Relaxed point defects in LaSeS (P21/c)

Each is one defect in a periodic cell, named by the atoms that it adds and removes. Nearby atoms may have rearranged, and its site needn't be the most stable one. Unless it was free, the lattice is the bulk crystal's, which may come from another functional.

One interstitial Se atom (La16S16Se17, charge -1, atomic moments summing to 0.7 μB), relaxed in HSE06:
49
Lattice="8.3712 0 8.4017 0.0322 8.3786 -8.3972 -0.0322 8.3786 8.3972" pbc="T T T"
La 1.828 9.282 -5.311
S 1.113 11.658 -3.156
S 1.135 7.432 -3.129
La 1.902 9.775 -1.277
La 1.788 13.814 -1.053
La 1.795 5.384 -0.994
Se 4.132 7.638 -0.935
Se 4.266 4.891 1.007
Se 4.159 9.123 0.99
S 1.154 11.727 0.971
Se 4.194 13.247 0.997
S 1.139 3.021 1.081
La 6.58 7.174 1.106
S 1.129 15.699 1.068
S 1.248 6.794 1.408
La 1.699 9.184 3.056
S 7.262 9.361 3.104
La 1.758 13.486 3.147
Se 4.232 2.823 3.196
La 1.946 4.962 3.224
S 7.279 5.202 3.155
Se 4.062 11.216 3.19
Se 4.229 7.023 3.268
Se 4.133 15.433 3.267
Se 4.123 9.76 5.148
Se 4.233 1.381 5.168
Se 4.275 5.551 5.224
La 6.415 11.807 5.196
Se 4.142 13.961 5.222
La 6.622 3.318 5.289
S 1.097 7.396 5.297
La 6.602 7.554 5.305
S 1.11 11.631 5.321
S 7.176 9.887 6.882
La 1.796 9.58 7.315
S 7.229 13.74 7.332
S 7.25 1.095 7.383
Se 4.191 3.467 7.406
S 7.255 5.274 7.406
Se 4.203 7.639 7.441
Se 4.129 11.831 7.434
Se 8.321 8.818 8.901
Se 4.254 9.115 9.379
La 6.665 11.326 9.414
La 6.58 2.943 9.492
La 6.429 6.915 9.65
S 7.257 5.091 11.555
S 7.206 9.48 11.804
La 6.541 7.525 13.763

One La vacancy (La15S16Se16, charge -3), loosely relaxed in r2SCAN:
47
Lattice="8.3712 0 8.4017 0.0322 8.3786 -8.3972 -0.0322 8.3786 8.3972" pbc="T T T"
S 1.106 7.305 -3.066
S 1.106 11.681 -3.017
La 1.796 9.524 -1.213
La 1.77 5.342 -1.089
La 1.789 13.741 -1.071
Se 4.184 7.564 -1.008
S 1.063 3.259 0.901
Se 4.231 4.917 0.995
Se 4.174 9.118 0.962
Se 4.228 13.356 1.005
S 1.101 15.593 0.981
La 6.625 7.238 1.087
S 1.115 7.259 1.075
S 1.129 11.477 1.057
La 1.804 4.959 3.106
S 7.264 5.213 3.129
La 1.794 9.305 3.123
S 7.212 9.399 3.132
La 1.774 13.662 3.135
Se 4.212 15.55 3.148
Se 4.197 2.79 3.204
Se 4.137 7.037 3.186
Se 4.13 11.289 3.23
Se 4.234 1.33 5.168
Se 4.193 5.5 5.169
La 6.596 7.486 5.222
Se 4.159 9.71 5.225
Se 4.234 13.952 5.164
La 6.556 3.288 5.278
S 1.102 7.404 5.273
S 1.09 11.564 5.266
La 6.571 11.649 5.277
S 7.198 5.299 7.321
S 7.26 9.474 7.321
S 7.211 13.67 7.338
S 7.253 1.077 7.366
Se 4.175 3.385 7.396
Se 4.195 7.635 7.428
La 1.748 9.528 7.478
Se 4.162 11.719 7.457
La 6.553 2.979 9.519
La 6.577 7.184 9.461
Se 4.197 9.113 9.482
La 6.576 11.375 9.489
S 7.26 5.166 11.538
S 7.265 9.377 11.535
La 6.548 7.477 13.665

One La vacancy (La15S16Se16, charge -3), relaxed in HSE06:
47
Lattice="8.3712 0 8.4017 0.0322 8.3786 -8.3972 -0.0322 8.3786 8.3972" pbc="T T T"
S 1.102 7.297 -3.055
S 1.107 11.7 -3.01
La 1.8 9.545 -1.22
La 1.769 5.353 -1.083
La 1.787 13.754 -1.073
Se 4.184 7.604 -0.978
S 1.062 3.269 0.887
Se 4.234 4.909 0.982
Se 4.178 9.11 0.961
Se 4.233 13.326 0.987
S 1.101 15.58 0.976
La 6.628 7.225 1.085
S 1.11 7.262 1.075
S 1.108 11.465 1.062
La 1.811 4.942 3.099
S 7.262 5.215 3.132
La 1.785 9.289 3.125
S 7.174 9.388 3.129
La 1.77 13.645 3.134
Se 4.208 2.767 3.217
Se 4.135 7.011 3.198
Se 4.125 11.251 3.23
Se 4.235 15.472 3.192
Se 4.257 1.352 5.164
Se 4.194 5.525 5.161
La 6.596 7.495 5.235
Se 4.165 9.737 5.196
Se 4.252 13.939 5.153
La 6.55 3.303 5.273
S 1.094 7.413 5.283
S 1.082 11.574 5.262
La 6.577 11.658 5.273
S 7.201 5.302 7.318
S 7.26 9.488 7.315
S 7.209 13.674 7.336
S 7.246 1.084 7.372
Se 4.18 3.423 7.413
Se 4.198 7.666 7.432
Se 4.163 11.767 7.448
La 1.754 9.544 7.474
Se 4.222 9.098 9.448
La 6.559 2.972 9.521
La 6.567 7.164 9.463
La 6.56 11.363 9.492
S 7.26 5.154 11.536
S 7.257 9.363 11.534
La 6.541 7.489 13.681

One La vacancy (La15S16Se16, charge -2, atomic moments summing to 0.7 μB), relaxed in HSE06:
47
Lattice="8.3712 0 8.4017 0.0322 8.3786 -8.3972 -0.0322 8.3786 8.3972" pbc="T T T"
S 1.106 7.29 -3.054
S 1.097 11.704 -3.015
La 1.782 9.544 -1.212
La 1.781 5.351 -1.078
La 1.763 13.739 -1.072
Se 4.189 7.615 -0.995
S 1.062 3.273 0.889
Se 4.233 4.909 0.995
Se 4.18 9.123 0.959
Se 4.243 13.336 0.994
S 1.087 15.569 0.968
La 6.62 7.226 1.09
S 1.121 7.271 1.074
S 1.111 11.475 1.063
La 1.765 4.97 3.091
S 7.255 5.205 3.148
La 1.775 9.301 3.126
S 7.154 9.39 3.133
La 1.739 13.651 3.131
Se 4.137 7.018 3.21
Se 4.13 11.251 3.235
Se 4.234 15.458 3.196
Se 4.186 2.799 3.252
Se 4.222 1.362 5.134
Se 4.241 13.941 5.148
Se 4.202 5.527 5.157
La 6.629 7.49 5.227
Se 4.173 9.736 5.197
La 6.611 3.283 5.291
S 1.102 7.403 5.277
S 1.1 11.573 5.259
La 6.59 11.648 5.276
S 7.217 5.299 7.308
S 7.253 9.478 7.318
S 7.202 13.673 7.337
S 7.24 1.083 7.364
Se 4.18 3.437 7.39
Se 4.194 7.653 7.41
Se 4.164 11.757 7.449
La 1.742 9.54 7.481
Se 4.226 9.065 9.448
La 6.567 2.974 9.522
La 6.599 7.171 9.452
La 6.574 11.371 9.484
S 7.241 5.163 11.542
S 7.252 9.369 11.547
La 6.579 7.464 13.689

One interstitial La atom (La17S16Se16, charge +3), loosely relaxed in r2SCAN:
49
Lattice="8.3712 0 8.4017 0.0322 8.3786 -8.3972 -0.0322 8.3786 8.3972" pbc="T T T"
La 1.818 9.265 -5.168
S 1.15 7.369 -3.159
S 1.15 11.584 -3.146
Se 4.204 9.368 -3.002
La 1.794 5.441 -1.187
Se 4.181 7.704 -1.1
La 1.712 9.576 -1.09
La 1.675 13.692 -1.006
Se 4.168 9.399 0.86
La 3.476 3.151 0.995
S 1.132 7.356 1.01
S 1.128 11.546 1.03
S 0.886 3.167 1.062
Se 4.234 5.73 1.111
La 6.683 7.417 1.074
Se 4.167 13.548 1.149
S 1.138 15.697 1.052
La 1.666 9.392 3.021
S 7.242 5.234 3.149
S 7.301 9.443 3.142
Se 4.15 11.244 3.113
La 1.716 13.524 3.15
Se 4.16 15.399 3.188
La 1.723 5.331 3.267
Se 4.173 7.408 3.334
Se 4.206 3.075 3.637
Se 4.156 9.359 4.931
Se 4.177 13.824 5.104
S 1.071 7.363 5.215
La 6.668 7.37 5.24
S 1.112 11.505 5.197
La 6.657 11.591 5.153
La 6.659 3.168 5.309
Se 4.151 5.432 5.472
Se 4.185 11.601 6.788
Se 4.153 7.29 7.156
La 1.716 9.363 7.151
S 7.257 1.079 7.332
S 7.278 5.268 7.321
S 7.21 9.467 7.294
S 7.182 13.667 7.347
Se 4.123 3.495 7.355
Se 4.191 8.897 9.331
La 6.445 3.126 9.432
La 6.642 7.254 9.411
La 6.726 11.528 9.428
S 7.233 5.241 11.513
S 7.179 9.422 11.501
La 6.553 7.37 13.627

One interstitial La atom (La17S16Se16, charge +1), loosely relaxed in r2SCAN:
49
Lattice="8.3712 0 8.4017 0.0322 8.3786 -8.3972 -0.0322 8.3786 8.3972" pbc="T T T"
La 1.386 9.401 -4.867
Se 4.043 9.473 -3.105
S 1.006 7.333 -3.036
S 1 11.594 -3.036
Se 4.096 7.398 -1.152
La 1.79 5.213 -1.019
La 1.743 9.51 -0.977
Se 4.131 13.316 0.891
S 1.072 2.889 1.045
La 6.545 7.384 1.023
Se 4.105 9.114 0.994
Se 4.127 5.071 1.119
S 1.066 7.183 1.06
La 6.406 11.274 1.096
S 1.199 11.628 1.063
S 1.16 15.922 1.051
La 1.766 9.362 3.044
La 1.718 5.048 3.117
Se 4.078 7.071 3.086
S 7.303 5.439 3.208
S 7.007 9.389 3.202
La 1.915 13.669 3.181
Se 3.999 2.733 3.35
Se 4.075 11.38 3.334
Se 4.092 5.436 5.015
S 0.991 7.335 5.102
La 6.386 3.255 5.241
Se 4.036 9.675 5.184
S 1.006 11.628 5.182
La 6.387 7.405 5.262
La 6.365 11.681 5.369
Se 4.052 13.865 5.461
La 1.389 9.502 6.942
S 7.199 9.521 7.09
S 7.221 5.067 7.239
S 7.021 1.06 7.269
La 1.847 5.458 7.253
Se 4.118 7.706 7.294
S 7.281 13.856 7.289
Se 4.049 3.306 7.389
Se 4.236 11.589 7.736
La 6.573 6.641 9.365
La 3.587 9.375 9.486
Se 6.734 9.395 9.504
La 6.807 12.119 9.456
Se 4.286 7.248 11.199
S 7.162 4.998 11.561
S 7.226 9.558 11.863
La 6.366 7.377 13.536

One interstitial La atom (La17S16Se16, charge +3), loosely relaxed in HSE06:
49
Lattice="8.3712 0 8.4017 0.0322 8.3786 -8.3972 -0.0322 8.3786 8.3972" pbc="T T T"
La 1.826 9.249 -5.163
S 1.162 7.358 -3.156
S 1.144 11.598 -3.132
Se 4.203 9.381 -2.998
La 1.809 5.446 -1.176
Se 4.182 7.729 -1.1
La 1.707 9.583 -1.111
La 1.658 13.719 -0.992
Se 4.17 9.369 0.792
La 3.485 3.135 1.008
S 1.129 7.354 1.003
S 1.144 11.537 1.022
S 0.902 3.168 1.067
Se 4.224 5.726 1.142
La 6.679 7.405 1.075
Se 4.175 13.539 1.146
S 1.132 15.695 1.069
La 1.66 9.376 3.009
S 7.302 9.435 3.138
Se 4.157 11.183 3.143
La 1.72 13.503 3.149
S 7.237 5.232 3.154
Se 4.161 15.365 3.172
La 1.723 5.334 3.285
Se 4.184 7.405 3.348
Se 4.188 3.058 3.647
Se 4.152 9.37 4.901
Se 4.185 13.845 5.098
S 1.066 7.369 5.219
La 6.676 7.378 5.25
S 1.112 11.5 5.197
La 6.648 11.597 5.154
La 6.663 3.163 5.301
Se 4.152 5.439 5.509
Se 4.175 11.613 6.802
La 1.716 9.369 7.14
Se 4.149 7.309 7.154
S 7.255 1.081 7.331
S 7.294 5.263 7.312
S 7.207 9.475 7.295
S 7.168 13.674 7.342
Se 4.123 3.571 7.352
Se 4.172 8.897 9.324
La 6.451 3.114 9.435
La 6.634 7.245 9.397
La 6.749 11.534 9.425
S 7.23 5.239 11.51
S 7.166 9.42 11.486
La 6.551 7.385 13.616

One interstitial La atom (La17S16Se16, charge +1), relaxed in HSE06:
49
Lattice="8.3712 0 8.4017 0.0322 8.3786 -8.3972 -0.0322 8.3786 8.3972" pbc="T T T"
La 1.365 9.4 -4.858
Se 4.034 9.493 -3.106
S 0.998 7.339 -3.035
S 0.994 11.594 -3.036
Se 4.093 7.403 -1.139
La 1.803 5.223 -1.021
La 1.75 9.518 -0.975
Se 4.134 13.296 0.88
S 1.098 2.879 1.043
La 6.534 7.386 1.025
Se 4.104 9.098 0.983
Se 4.134 5.03 1.12
S 1.069 7.17 1.061
La 6.398 11.261 1.093
S 1.215 11.634 1.061
S 1.175 15.928 1.056
La 1.779 9.354 3.03
La 1.716 5.041 3.119
Se 4.074 7.043 3.098
S 7.304 5.443 3.199
S 6.988 9.388 3.201
La 1.927 13.664 3.189
Se 4.075 11.368 3.336
Se 3.971 2.712 3.381
Se 4.093 5.446 5.001
S 0.986 7.342 5.098
La 6.387 3.26 5.241
Se 4.032 9.709 5.177
S 1.005 11.624 5.181
La 6.373 7.419 5.257
La 6.36 11.696 5.372
Se 4.049 13.883 5.469
La 1.37 9.501 6.931
S 7.194 9.529 7.095
S 7.228 5.062 7.24
La 1.856 5.472 7.247
S 7.003 1.062 7.263
Se 4.113 7.714 7.282
S 7.287 13.867 7.295
Se 4.046 3.325 7.394
Se 4.247 11.6 7.755
La 6.566 6.633 9.364
La 6.832 12.12 9.449
La 3.613 9.357 9.493
Se 6.756 9.397 9.504
Se 4.289 7.234 11.204
S 7.162 4.985 11.549
S 7.224 9.563 11.855
La 6.348 7.386 13.536

La in place of one S atom (La17S15Se16, charge -1), relaxed in r2SCAN:
48
Lattice="8.3712 0 8.4017 0.0322 8.3786 -8.3972 -0.0322 8.3786 8.3972" pbc="T T T"
La 1.798 9.277 -5.333
S 1.132 7.495 -3.252
S 1.099 11.575 -3.149
La 2.063 5.869 -1.263
La 1.761 9.638 -1.075
La 1.669 13.577 -1.058
Se 4.311 7.808 -0.93
La 1.417 3.216 0.041
Se 4.181 13.356 0.998
S 1.101 15.553 1.038
Se 3.975 5.011 1.097
La 6.602 7.218 1.147
S 1.131 7.421 1.056
Se 4.213 9.258 1.142
S 1.048 11.484 1.079
La 6.442 11.385 1.257
La 1.667 9.336 3.122
La 1.758 13.494 3.093
Se 4.199 15.519 3.134
Se 4.06 2.998 3.205
La 1.768 5.229 3.154
S 7.243 5.194 3.184
S 7.257 9.373 3.163
Se 4.213 7.122 3.32
Se 4.133 11.151 3.256
S 0.987 7.174 5.135
Se 4.212 13.833 5.087
Se 4.182 1.428 5.175
Se 4.246 5.511 5.22
Se 4.241 9.572 5.239
La 6.67 3.245 5.331
La 6.643 7.454 5.277
S 1.142 11.505 5.306
La 6.565 11.611 5.319
La 1.795 8.933 7.08
Se 4.278 7.419 7.34
Se 4.009 11.689 7.266
Se 4.162 3.413 7.422
S 7.224 9.484 7.373
S 7.124 13.647 7.381
S 7.397 1.222 7.479
S 7.519 5.116 7.516
Se 4.108 9.205 9.395
La 6.611 7.221 9.493
La 6.419 11.441 9.477
S 7.204 5.162 11.518
S 7.158 9.414 11.568
La 6.464 7.458 13.673

La in place of one S atom (La17S15Se16, charge +1), loosely relaxed in r2SCAN:
48
Lattice="8.3712 0 8.4017 0.0322 8.3786 -8.3972 -0.0322 8.3786 8.3972" pbc="T T T"
La 1.995 9.103 -4.672
S 1.042 7.193 -3.008
S 1.143 11.572 -3.009
La 1.783 5.292 -1.082
La 1.707 13.692 -1.028
La 1.772 9.511 -0.945
Se 4.212 7.449 -0.845
Se 4.223 9.118 1.011
S 1.057 11.501 1.042
Se 4.11 13.384 0.986
La 1.628 2.163 1.111
Se 3.93 4.784 1.073
S 1.076 7.299 1.053
La 6.721 7.319 1.095
S 1.178 15.838 1.052
La 1.709 9.364 2.998
S 7.516 9.587 3.005
Se 4.05 3.07 3.128
S 7.248 5.247 3.087
Se 4.156 11.344 3.105
La 1.776 13.504 3.12
La 1.745 5.238 3.241
Se 4.195 7.138 3.196
Se 4.196 15.471 3.253
S 0.958 7.235 5.136
Se 4.283 9.76 5.05
S 1.103 11.545 5.097
Se 4.208 5.571 5.178
La 6.635 11.688 5.245
La 6.637 3.329 5.255
La 6.566 7.47 5.292
Se 4.21 13.814 5.273
Se 4.276 1.457 5.356
La 1.863 9.286 6.741
Se 4.176 7.457 7.298
S 7.227 9.486 7.328
Se 4.103 3.409 7.404
S 7.22 5.256 7.365
Se 4.031 11.64 7.352
S 7.176 13.679 7.396
S 7.437 1.237 7.465
La 6.375 3.148 9.428
Se 4.11 9.082 9.365
La 6.536 7.235 9.471
La 6.477 11.408 9.46
S 7.217 5.157 11.442
S 7.158 9.415 11.528
La 6.416 7.506 13.716

La in place of one S atom (La17S15Se16, charge +3), loosely relaxed in r2SCAN:
48
Lattice="8.3712 0 8.4017 0.0322 8.3786 -8.3972 -0.0322 8.3786 8.3972" pbc="T T T"
La 1.983 9.497 -5.237
S 1.313 7.364 -3.153
S 1.351 11.567 -3.159
La 2 9.293 -1.188
La 1.807 5.285 -1.066
Se 4.412 6.915 -0.87
Se 1.304 3.233 1.047
Se 4.38 8.894 1.016
La 3.709 11.549 1.015
S 1.288 7.312 1.058
La 6.974 7.364 1.066
S 1.151 11.535 1.096
S 1.414 15.825 1.058
Se 4.348 3.4 2.832
S 7.538 5.287 3.105
Se 4.39 6.952 3.056
S 7.45 9.468 3.131
La 1.797 5.282 3.167
La 1.971 9.317 3.256
La 2.029 13.775 3.293
Se 4.419 11.492 3.641
Se 4.389 5.289 4.864
Se 4.365 0.917 5.099
La 6.848 3.155 5.128
S 1.27 7.374 5.244
La 6.791 7.361 5.214
S 1.318 11.559 5.262
Se 4.369 9.317 5.417
La 6.856 11.536 5.351
Se 4.386 13.649 5.659
Se 4.395 3.125 6.797
La 2.012 5.429 7.2
Se 4.363 7.607 7.16
S 7.328 5.286 7.301
La 1.913 9.501 7.325
S 7.422 1.095 7.352
S 7.484 9.474 7.355
S 7.527 13.661 7.391
Se 4.34 11.76 7.556
La 6.839 3.238 9.449
La 6.751 11.63 9.438
Se 4.369 5.786 9.456
La 6.772 7.504 9.463
Se 4.323 9.829 9.457
S 7.459 9.477 11.535
S 7.317 5.288 11.581
Se 4.341 7.576 11.774
La 6.74 7.367 13.714

La in place of one S atom (La17S15Se16, atomic moments summing to 0.4 μB), loosely relaxed in r2SCAN:
48
Lattice="8.3712 0 8.4017 0.0322 8.3786 -8.3972 -0.0322 8.3786 8.3972" pbc="T T T"
La 1.817 9.291 -5.305
S 1.14 7.504 -3.226
S 1.1 11.574 -3.159
La 2.068 5.849 -1.239
La 1.761 9.653 -1.065
La 1.666 13.578 -1.068
Se 4.305 7.817 -0.938
La 1.37 3.158 0.046
Se 3.999 4.985 1.049
S 1.133 7.42 1.047
Se 4.156 13.37 1.001
S 1.11 15.569 1.033
La 6.614 7.228 1.13
Se 4.206 9.25 1.131
S 1.047 11.491 1.082
La 6.38 11.424 1.234
La 1.755 5.209 3.121
La 1.674 9.33 3.112
S 7.274 9.405 3.128
La 1.756 13.5 3.099
Se 4.192 15.522 3.124
Se 4.085 2.961 3.218
S 7.249 5.206 3.175
Se 4.207 7.095 3.289
Se 4.119 11.172 3.257
S 0.99 7.167 5.115
Se 4.209 13.866 5.079
Se 4.202 1.417 5.191
Se 4.249 5.51 5.206
Se 4.254 9.592 5.208
La 6.67 3.254 5.322
La 6.641 7.465 5.259
S 1.148 11.51 5.315
La 6.567 11.629 5.311
La 1.833 8.917 7.049
Se 4.3 7.388 7.317
Se 3.992 11.696 7.28
Se 4.154 3.422 7.419
S 7.224 9.494 7.357
S 7.126 13.654 7.367
S 7.428 1.237 7.504
S 7.518 5.108 7.513
Se 4.123 9.168 9.355
La 6.62 7.226 9.481
La 6.426 11.43 9.471
S 7.191 5.171 11.507
S 7.168 9.414 11.56
La 6.468 7.458 13.656

La in place of one S atom (La17S15Se16, charge +2, atomic moments summing to 1.5 μB), loosely relaxed in r2SCAN:
48
Lattice="8.3712 0 8.4017 0.0322 8.3786 -8.3972 -0.0322 8.3786 8.3972" pbc="T T T"
La 1.828 9.273 -5.265
S 1.135 7.447 -3.275
S 1.108 11.562 -3.018
La 2.064 5.553 -1.557
Se 4.223 7.653 -0.999
La 1.768 9.558 -1.047
La 1.698 13.677 -0.959
La 1.24 3.93 0.951
Se 4.046 4.948 0.99
Se 4.136 9.058 1.044
Se 4.163 13.341 0.958
S 1.19 7.127 1.081
La 6.617 7.173 1.11
La 6.243 11.231 1.091
S 1.074 11.458 1.061
S 1.109 15.646 1.052
S 7.253 5.173 3.128
La 1.7 9.297 3.112
S 7.278 9.409 3.124
La 1.781 13.472 3.051
Se 4.26 15.525 3.054
Se 4.06 2.957 3.235
Se 4.108 11.137 3.239
Se 4.24 7.075 3.28
La 1.867 5.314 3.662
Se 4.34 13.889 4.973
Se 4.168 1.394 5.195
Se 4.209 9.654 5.233
S 1.134 11.521 5.156
La 6.648 3.271 5.288
Se 4.335 5.575 5.33
S 1.011 7.403 5.348
La 6.641 7.51 5.26
La 6.59 11.637 5.269
La 1.76 9.433 7.238
S 7.264 1.135 7.404
Se 4.095 3.389 7.398
Se 4.204 7.561 7.423
S 7.239 9.441 7.356
Se 4.022 11.684 7.445
S 7.149 13.627 7.383
S 7.496 5.064 7.497
Se 4.18 9.075 9.402
La 6.662 7.126 9.451
La 6.505 11.367 9.493
S 7.428 4.873 11.281
S 7.2 9.37 11.551
La 6.473 7.559 13.724

La in place of one S atom (La17S15Se16, charge +3), relaxed in HSE06:
48
Lattice="8.3712 0 8.4017 0.0322 8.3786 -8.3972 -0.0322 8.3786 8.3972" pbc="T T T"
La 1.975 9.49 -5.243
S 1.359 11.564 -3.169
S 1.318 7.362 -3.149
La 2.016 9.293 -1.184
La 1.795 5.283 -1.067
Se 4.413 6.889 -0.862
Se 1.319 3.226 1.041
Se 4.365 8.885 1.028
La 3.723 11.548 1.015
S 1.286 7.307 1.059
La 6.977 7.384 1.066
S 1.167 11.532 1.096
S 1.418 15.83 1.051
Se 4.345 3.389 2.79
S 7.54 5.288 3.096
Se 4.389 6.958 3.089
S 7.437 9.465 3.143
La 1.793 5.279 3.167
La 1.967 9.317 3.26
La 2.04 13.777 3.294
Se 4.406 11.497 3.648
Se 4.387 5.289 4.857
Se 4.363 0.91 5.082
La 6.842 3.153 5.123
La 6.796 7.344 5.221
S 1.273 7.371 5.248
La 6.866 11.533 5.341
S 1.314 11.559 5.265
Se 4.368 9.303 5.434
Se 4.391 13.634 5.687
Se 4.385 3.141 6.8
La 2.021 5.429 7.195
Se 4.354 7.627 7.167
S 7.4 1.097 7.346
S 7.32 5.284 7.307
La 1.888 9.508 7.333
S 7.489 9.473 7.35
S 7.53 13.664 7.389
Se 4.342 11.768 7.537
Se 4.36 5.791 9.437
La 6.772 11.631 9.427
La 6.865 3.242 9.453
La 6.773 7.515 9.467
Se 4.323 9.876 9.462
S 7.453 9.481 11.533
S 7.312 5.291 11.581
Se 4.34 7.563 11.779
La 6.736 7.359 13.717

La in place of one S atom (La17S15Se16, charge +2, atomic moments summing to 1.4 μB), relaxed in HSE06:
48
Lattice="8.3712 0 8.4017 0.0322 8.3786 -8.3972 -0.0322 8.3786 8.3972" pbc="T T T"
La 1.836 9.261 -5.287
S 1.129 7.453 -3.284
S 1.105 11.568 -3
La 2.055 5.575 -1.542
Se 4.217 7.674 -0.993
La 1.775 9.575 -1.043
La 1.697 13.685 -0.943
La 1.259 3.917 0.955
Se 4.039 4.937 0.976
Se 4.14 9.033 1.029
Se 4.169 13.323 0.952
S 1.186 7.122 1.086
La 6.622 7.161 1.109
La 6.233 11.212 1.094
S 1.071 11.446 1.065
S 1.107 15.637 1.06
La 1.787 13.451 3.035
S 7.262 5.168 3.126
La 1.698 9.284 3.11
S 7.274 9.395 3.119
Se 4.266 15.488 3.073
Se 4.061 2.938 3.237
Se 4.107 11.128 3.248
Se 4.248 7.044 3.286
La 1.862 5.312 3.68
Se 4.34 13.91 4.985
Se 4.156 1.42 5.182
Se 4.206 9.68 5.218
S 1.138 11.528 5.153
La 6.653 3.283 5.292
Se 4.342 5.593 5.309
La 6.627 7.535 5.256
La 6.593 11.639 5.264
S 1.005 7.404 5.358
La 1.766 9.438 7.235
S 7.256 1.139 7.401
Se 4.095 3.418 7.409
Se 4.207 7.585 7.438
S 7.249 9.448 7.351
S 7.147 13.631 7.369
S 7.504 5.048 7.513
Se 4.007 11.722 7.456
Se 4.191 9.064 9.391
La 6.66 7.109 9.45
La 6.498 11.363 9.484
S 7.437 4.845 11.258
S 7.189 9.374 11.544
La 6.466 7.591 13.735

La in place of one S atom (La17S15Se16, charge +1), relaxed in HSE06:
48
Lattice="8.3712 0 8.4017 0.0322 8.3786 -8.3972 -0.0322 8.3786 8.3972" pbc="T T T"
La 1.912 9.199 -5.032
S 1.103 7.352 -3.138
S 1.106 11.535 -3.077
Se 4.171 9.423 -2.812
La 1.887 5.475 -1.276
Se 4.162 7.675 -1.049
La 1.709 9.536 -0.954
La 1.67 13.576 -1.017
Se 4.201 11.735 -0.827
Se 4.198 13.395 0.846
S 1.091 15.626 1.048
La 3.03 3.139 1.051
Se 4.112 5.659 1.076
S 1.092 7.41 1.061
La 6.599 7.41 1.082
S 0.983 11.523 1.053
Se 4.189 9.646 1.246
Se 4.183 11.313 2.921
La 1.704 13.501 3.038
S 7.367 9.431 3.137
La 1.66 9.454 3.099
S 7.176 5.235 3.151
Se 4.143 15.372 3.157
Se 4.128 7.556 3.337
La 1.791 5.427 3.355
Se 4.124 3.154 3.572
Se 4.138 13.617 4.927
Se 4.129 9.229 5.024
S 1.076 11.505 5.184
La 6.575 11.498 5.166
La 6.584 3.168 5.332
S 0.963 7.327 5.25
La 6.559 7.336 5.253
Se 4.122 5.435 5.472
Se 4.1 11.498 6.93
La 1.768 9.224 7.13
Se 4.112 7.106 7.155
S 7.147 9.417 7.337
S 7.111 13.629 7.336
S 7.292 1.077 7.377
S 7.351 5.231 7.35
La 6.568 7.251 9.433
Se 4.08 8.997 9.418
La 6.462 11.522 9.446
La 6.672 3.142 9.452
S 7.267 5.193 11.504
S 7.104 9.419 11.542
La 6.397 7.33 13.65

La in place of one S atom (La17S15Se16, charge -1), loosely relaxed in HSE06:
48
Lattice="8.3712 0 8.4017 0.0322 8.3786 -8.3972 -0.0322 8.3786 8.3972" pbc="T T T"
La 1.796 9.261 -5.351
S 1.124 7.513 -3.26
S 1.1 11.571 -3.156
La 2.032 5.898 -1.249
La 1.752 9.654 -1.08
La 1.664 13.572 -1.062
Se 4.305 7.838 -0.922
La 1.415 3.201 0.035
Se 4.188 13.306 1.008
S 1.102 15.542 1.039
Se 3.967 5.004 1.073
S 1.126 7.431 1.064
Se 4.229 9.224 1.119
S 1.047 11.486 1.08
La 6.613 7.216 1.159
La 6.46 11.374 1.275
La 1.77 5.209 3.147
La 1.664 9.345 3.11
La 1.743 13.473 3.094
Se 4.183 15.477 3.149
Se 4.053 2.933 3.196
S 7.243 5.192 3.185
S 7.258 9.367 3.166
Se 4.213 7.095 3.34
Se 4.146 11.141 3.278
S 0.992 7.171 5.114
Se 4.2 13.891 5.073
Se 4.186 1.43 5.161
Se 4.254 5.534 5.236
Se 4.252 9.64 5.219
La 6.668 3.257 5.337
La 6.637 7.481 5.284
S 1.132 11.5 5.311
La 6.577 11.637 5.319
La 1.785 8.922 7.079
Se 4 11.755 7.264
Se 4.159 3.425 7.449
Se 4.285 7.44 7.379
S 7.225 9.5 7.369
S 7.128 13.65 7.387
S 7.403 1.218 7.465
S 7.519 5.111 7.527
Se 4.127 9.145 9.324
La 6.623 7.2 9.51
La 6.417 11.43 9.474
S 7.2 5.174 11.53
S 7.162 9.412 11.57
La 6.472 7.471 13.676

La in place of one S atom (La17S15Se16, atomic moments summing to 0.4 μB), relaxed in HSE06:
48
Lattice="8.3712 0 8.4017 0.0322 8.3786 -8.3972 -0.0322 8.3786 8.3972" pbc="T T T"
La 1.817 9.251 -5.311
S 1.122 7.517 -3.221
S 1.106 11.574 -3.168
La 2.005 5.855 -1.238
La 1.746 9.663 -1.073
La 1.662 13.581 -1.074
Se 4.29 7.835 -0.941
La 1.396 3.129 0.056
Se 4.017 4.972 0.995
S 1.136 7.421 1.042
Se 4.157 13.327 1.005
S 1.119 15.549 1.032
La 6.635 7.226 1.14
Se 4.221 9.201 1.084
S 1.049 11.492 1.082
La 6.388 11.414 1.243
La 1.761 5.19 3.119
La 1.67 9.334 3.092
S 7.272 9.399 3.132
La 1.735 13.475 3.105
Se 4.073 2.904 3.196
S 7.241 5.199 3.175
Se 4.175 15.469 3.154
Se 4.206 7.07 3.293
Se 4.12 11.181 3.276
S 1.003 7.159 5.088
Se 4.2 13.93 5.086
Se 4.202 1.427 5.17
Se 4.263 5.534 5.217
Se 4.251 9.681 5.204
La 6.675 3.275 5.335
La 6.617 7.502 5.259
S 1.145 11.503 5.327
La 6.586 11.662 5.32
La 1.807 8.909 7.026
Se 4.013 11.788 7.303
Se 4.152 3.443 7.443
Se 4.296 7.422 7.37
S 7.218 9.507 7.351
S 7.136 13.665 7.373
S 7.433 1.237 7.498
S 7.523 5.083 7.546
Se 4.131 9.114 9.286
La 6.633 7.204 9.504
La 6.444 11.411 9.474
S 7.191 5.175 11.52
S 7.159 9.415 11.561
La 6.484 7.474 13.661
